Relaxed surfaces of Sc6N5 (C2/m)

Miller indices refer to the conventional cell with roughly a = 5.5 Å, b = 9.4 Å, c = 5.4 Å, beta = 109.7°. A slab's termination, or an adsorbate's site, needn't be the most stable one. Unless it was free, the lattice is the bulk crystal's, which may come from another functional.

A (131) slab (25 N and 30 Sc atoms), relaxed in LDA:
55
Lattice="7.0208 0 0 2.8216 8.4436 0 0 0 23.9353" pbc="T T F"
Sc 4.949 0.719 7.469
N 2.837 1.398 7.586
Sc 7.697 2.096 7.621
N 5.608 2.809 7.56
Sc 3.498 3.397 7.604
N 8.427 4.229 7.578
Sc 6.422 4.875 7.572
Sc 9.044 6.405 7.597
N 7.034 7.052 7.558
Sc 4.992 7.851 7.602
N 9.831 8.44 7.562
N 7.721 2.108 9.74
N 3.52 3.508 9.725
Sc 1.437 4.23 9.692
N 6.333 4.923 9.72
N 9.132 6.344 9.718
N 4.935 7.749 9.721
Sc 2.883 8.412 9.738
Sc 2.747 1.45 9.794
Sc 5.659 2.894 9.762
Sc 4.198 5.615 9.814
Sc 7.003 6.951 9.765
Sc 4.95 7.751 11.89
N 0 0 11.968
Sc 4.893 0.692 12.046
N 2.808 1.414 11.975
Sc 7.691 2.015 11.975
N 5.625 2.818 11.975
Sc 3.588 3.476 11.952
Sc 6.254 4.968 11.983
N 4.217 5.626 11.961
Sc 2.151 6.429 11.96
N 7.035 7.03 11.96
Sc 5.645 2.828 14.121
Sc 7.096 6.994 14.141
Sc 6.959 0.031 14.197
N 4.908 0.694 14.214
Sc 2.84 1.492 14.17
N 0.711 2.1 14.217
N 3.51 3.521 14.215
Sc 8.405 4.213 14.244
N 6.322 4.935 14.211
Sc 4.184 5.55 14.173
N 2.122 6.335 14.195
Sc 4.851 0.592 16.333
Sc 0.798 2.039 16.338
Sc 6.344 5.046 16.331
Sc 2.145 6.347 16.314
N 7.005 7.045 16.349
N 0.011 0.004 16.373
N 2.809 1.391 16.377
Sc 3.421 3.568 16.363
N 1.416 4.214 16.358
N 4.234 5.635 16.375
Sc 4.894 7.724 16.466

A (10-1) slab (25 N and 30 Sc atoms), relaxed in LDA:
55
Lattice="6.2776 0 0 0 9.4176 0 0 0 24.004" pbc="T T F"
Sc 3.125 0 7.487
N 1.585 1.572 7.587
N 4.697 1.568 7.6
Sc 3.191 3.048 7.633
Sc 6.213 3.059 7.599
N 4.723 4.709 7.588
Sc 3.191 6.37 7.633
Sc 6.213 6.358 7.599
N 1.585 7.845 7.587
N 4.697 7.85 7.6
Sc 0.006 0 7.668
Sc 4.709 4.709 9.688
N 0.002 0 9.767
Sc 1.529 1.627 9.767
Sc 4.746 1.62 9.82
N 3.14 3.128 9.753
N 6.274 3.134 9.751
N 3.14 6.289 9.753
N 6.274 6.284 9.751
Sc 1.529 7.791 9.767
Sc 4.746 7.797 9.82
Sc 1.57 4.709 9.867
Sc 0.001 0 11.908
N 1.57 1.572 12.002
N 4.708 1.575 12.002
Sc 0.046 3.075 12.021
Sc 3.093 3.075 11.983
N 1.57 4.709 12.002
Sc 0.046 6.343 12.021
Sc 3.093 6.343 11.983
N 1.57 7.845 12.002
N 4.708 7.843 12.002
Sc 3.138 0 12.096
Sc 1.569 4.709 14.137
N 3.137 0 14.237
Sc 1.61 1.627 14.237
Sc 4.671 1.62 14.184
Sc 1.61 7.791 14.237
Sc 4.671 7.797 14.184
N 3.143 3.134 14.253
N 6.276 3.128 14.251
Sc 4.708 4.709 14.316
N 3.143 6.284 14.253
N 6.276 6.289 14.251
Sc 3.133 0 16.336
N 1.554 1.572 16.417
N 4.72 1.568 16.404
Sc 6.226 3.048 16.371
Sc 3.204 3.059 16.405
N 4.694 4.709 16.416
Sc 3.204 6.358 16.405
Sc 6.226 6.37 16.371
N 1.554 7.845 16.417
N 4.72 7.85 16.404
Sc 0.014 0 16.517

A (021) slab (15 N and 18 Sc atoms), relaxed in LDA:
33
Lattice="5.4469 0 0 0.8945 6.9636 0 0 0 24.6542" pbc="T T F"
Sc 2.458 2.342 7.551
N 1.657 0.549 7.876
Sc 1.744 5.572 8.117
N 0.924 3.396 8.309
Sc 5.386 1.419 8.603
N 5.516 6.353 8.936
Sc 4.637 4.34 9.201
N 3.59 2.355 9.317
Sc 2.837 0.275 9.667
N 2.729 5.316 9.972
Sc 1.861 3.375 10.299
Sc 0.864 6.19 10.953
N 5.444 4.231 11.161
Sc 4.462 2.283 11.501
N 3.632 0.243 11.735
Sc 3.587 5.22 11.972
N 2.723 3.184 12.327
Sc 1.86 1.149 12.682
N 1.815 6.125 12.919
Sc 0.985 4.085 13.153
N 5.45 2.137 13.493
Sc 4.583 0.178 13.701
Sc 3.586 2.993 14.355
N 2.718 1.052 14.682
Sc 2.61 6.093 14.987
N 1.857 4.013 15.337
Sc 0.81 2.028 15.453
N 5.378 0.015 15.718
Sc 5.508 4.949 16.051
N 4.523 2.972 16.345
Sc 3.703 0.797 16.538
N 3.79 5.819 16.779
Sc 2.989 4.026 17.103
